Relaxed structures: Fm-3m Cu(110) on I4/mmm TiH2(112)

3 cells of Cu(110) on 2 of TiH2(112), with [1-1-2] along [1-10]; the film is strained by +3.3% and −0.6% in the plane and −0.7% along its normal. The learned potential PET-MAD placed the film on the substrate, for up to three pairs of terminations. DFT then relaxed up to 6 Å on each side of the interface, with the rest of the substrate held and the rest of the film rigid, and the same atoms of each slab alone.

The interface (Cu30H28Ti14), relaxed in r2SCAN+rVV10:
72
Lattice="0 4.5169 0 -6.1459 0 0 0 0 35.84" pbc="T T F"
H -4.085 1.082 6.954
H -1.012 1.082 6.954
H -4.082 3.429 6.955
H -1.009 3.429 6.955
Ti -5.615 4.515 7.368
Ti -2.542 4.515 7.368
Ti -4.105 2.256 8.512
Ti -1.032 2.256 8.512
H -5.641 1.2 8.668
H -2.568 1.2 8.668
H -5.641 3.314 8.667
H -2.568 3.314 8.667
H -4.151 1.142 10.094
H -1.078 1.142 10.094
H -4.152 3.369 10.094
H -1.079 3.369 10.094
Ti -5.686 4.516 10.12
Ti -2.613 4.516 10.12
H -5.776 1.129 11.62
H -2.703 1.129 11.62
Ti -4.239 2.258 11.62
Ti -1.166 2.258 11.62
H -5.776 3.388 11.62
H -2.703 3.388 11.62
Ti -5.831 0.001 13.101
Ti -2.755 0 13.153
H -4.281 1.145 13.167
H -1.224 1.143 13.159
H -4.28 3.374 13.164
H -1.223 3.373 13.161
H -5.86 1.218 14.576
H -5.854 3.304 14.579
H -2.776 1.111 14.744
H -2.8 3.406 14.743
Ti -4.295 2.25 14.766
Ti -1.284 2.269 14.755
Ti -5.888 0.006 15.909
H -4.364 1.089 16.218
H -1.246 3.429 16.214
H -1.206 1.114 16.345
H -4.412 3.412 16.343
Ti -2.81 4.515 16.306
Cu -2.815 2.253 17.837
Cu -0.804 0.813 18.063
Cu -4.827 3.686 18.06
Cu -4.863 1.455 19.139
Cu -0.77 3.047 19.14
Cu -2.817 4.511 19.116
Cu -2.819 2.255 20.342
Cu -4.87 3.734 20.45
Cu -0.769 0.774 20.452
Cu -4.859 1.491 21.642
Cu -0.783 3.022 21.643
Cu -2.821 4.515 21.628
Cu -0.774 0.757 22.893
Cu -2.823 2.258 22.859
Cu -4.871 3.76 22.892
Cu -2.823 0.001 24.126
Cu -4.872 1.506 24.126
Cu -0.775 3.012 24.126
Cu -0.774 0.752 25.354
Cu -2.822 2.258 25.354
Cu -4.871 3.763 25.354
Cu -4.87 1.503 26.576
Cu -0.773 3.009 26.576
Cu -2.821 4.515 26.576
Cu -0.773 0.747 27.871
Cu -2.822 2.252 27.871
Cu -4.87 3.758 27.871
Cu -4.871 1.499 28.98
Cu -0.774 3.004 28.98
Cu -2.822 4.51 28.98

The strained slab of Fm-3m Cu(110) alone (Cu30), relaxed in r2SCAN+rVV10:
30
Lattice="0 4.5169 0 -6.1459 0 0 0 0 24" pbc="T T F"
Cu -0.788 0.763 6.528
Cu -2.837 2.269 6.528
Cu -4.886 3.775 6.528
Cu -2.836 0.011 7.636
Cu -4.885 1.517 7.636
Cu -0.788 3.023 7.636
Cu -0.787 0.765 8.931
Cu -2.836 2.271 8.931
Cu -4.884 3.777 8.931
Cu -2.836 0.014 10.147
Cu -4.885 1.519 10.147
Cu -0.788 3.025 10.147
Cu -0.788 0.768 11.382
Cu -2.837 2.273 11.382
Cu -4.886 3.779 11.382
Cu -2.838 0.016 12.618
Cu -4.886 1.522 12.618
Cu -0.789 3.027 12.618
Cu -0.788 0.767 13.846
Cu -2.837 2.273 13.846
Cu -4.885 3.779 13.846
Cu -2.836 0.013 15.067
Cu -4.884 1.519 15.067
Cu -0.787 3.025 15.067
Cu -0.787 0.762 16.363
Cu -2.836 2.268 16.363
Cu -4.884 3.773 16.363
Cu -2.837 0.008 17.472
Cu -4.885 1.514 17.472
Cu -0.788 3.02 17.472
